Relaxed structures from a DFT study of these cases:
- Ag on Al's site in NiAl (Pm-3m)
- Ag on Ni's site in NiAl (Pm-3m)
- dissolved Ag in NiAl (Pm-3m)
- Ag migration by the vacancy mechanism in NiAl (Pm-3m)

They can include metastable forms and reference structures, such as a clean host or a free molecule. Learned potentials proposed many of the starting structures, and made any amorphous part.

The perfect supercell (54 Al and 54 Ni atoms), relaxed in r2SCAN:
108
Lattice="8.5915 0 8.5915 0 8.5915 8.5915 -8.5915 0 8.5915" pbc="T T T"
Ni -0.006 -0.001 2.864
Ni 2.858 -0.001 2.864
Al -1.438 1.431 4.296
Al 1.426 1.431 4.296
Ni -0.006 2.863 5.728
Ni 2.858 2.863 5.728
Al -4.301 1.431 7.16
Al -1.438 1.431 7.16
Al 1.426 1.431 7.16
Al 4.29 1.431 7.16
Al -1.438 4.295 7.16
Al 1.426 4.295 7.16
Ni -2.87 2.863 8.592
Ni -0.006 2.863 8.592
Ni 2.858 2.863 8.592
Ni 5.722 2.863 8.592
Ni -0.006 5.727 8.592
Ni 2.858 5.727 8.592
Al -7.166 1.431 10.024
Al -4.302 1.431 10.024
Al -1.438 1.431 10.024
Al 1.426 1.431 10.024
Al 4.29 1.431 10.024
Al 7.154 1.431 10.024
Al -4.301 4.295 10.024
Al -1.438 4.295 10.024
Al 1.426 4.295 10.024
Al 4.29 4.295 10.024
Al -1.438 7.159 10.024
Al 1.426 7.159 10.024
Ni -2.87 -0.001 11.456
Ni -0.006 -0.001 11.455
Ni 2.858 -0.001 11.456
Ni 5.722 -0.001 11.455
Ni -5.733 2.863 11.456
Ni -2.87 2.863 11.456
Ni -0.006 2.863 11.456
Ni 2.858 2.863 11.456
Ni 5.722 2.863 11.456
Ni 8.586 2.863 11.456
Ni -2.87 5.727 11.456
Ni -0.006 5.727 11.456
Ni 2.858 5.727 11.456
Ni 5.722 5.727 11.456
Al -4.301 1.431 12.888
Al -1.438 1.431 12.888
Al 1.426 1.431 12.888
Al 4.29 1.431 12.888
Al -7.165 4.295 12.888
Al -4.301 4.295 12.888
Al -1.438 4.295 12.888
Al 1.426 4.295 12.888
Al 4.29 4.295 12.888
Al 7.154 4.295 12.888
Al -4.302 7.159 12.887
Al -1.438 7.159 12.887
Al 1.426 7.159 12.887
Al 4.29 7.159 12.887
Ni -2.87 2.863 14.32
Ni -0.006 2.863 14.319
Ni 2.858 2.863 14.319
Ni 5.722 2.863 14.32
Ni -5.734 5.727 14.319
Ni -2.87 5.727 14.319
Ni -0.006 5.727 14.319
Ni 2.858 5.727 14.319
Ni 5.722 5.727 14.319
Ni 8.586 5.727 14.319
Ni -2.87 8.59 14.319
Ni -0.006 8.59 14.32
Ni 2.858 8.59 14.319
Ni 5.722 8.59 14.319
Al -1.438 1.431 15.752
Al 1.426 1.431 15.752
Al -4.302 4.295 15.751
Al -1.438 4.295 15.751
Al 1.426 4.295 15.751
Al 4.29 4.295 15.751
Al -7.165 7.159 15.751
Al -4.301 7.159 15.751
Al -1.438 7.159 15.751
Al 1.426 7.159 15.751
Al 4.29 7.159 15.752
Al 7.154 7.159 15.752
Ni -0.006 2.863 17.183
Ni 2.858 2.863 17.183
Ni -2.87 5.727 17.183
Ni -0.006 5.727 17.183
Ni 2.858 5.727 17.183
Ni 5.722 5.727 17.183
Ni -5.733 8.59 17.183
Ni -2.87 8.59 17.183
Ni -0.006 8.59 17.183
Ni 2.858 8.591 17.183
Ni 5.722 8.59 17.183
Ni 8.586 8.59 17.183
Al -1.438 4.295 18.615
Al 1.426 4.295 18.615
Al -4.301 7.159 18.615
Al -1.438 7.159 18.615
Al 1.426 7.159 18.615
Al 4.29 7.159 18.615
Ni -0.006 5.727 20.047
Ni 2.858 5.727 20.047
Al -1.438 7.159 21.479
Al 1.426 7.159 21.479
Ni -0.006 8.59 22.911
Ni 2.858 8.59 22.911
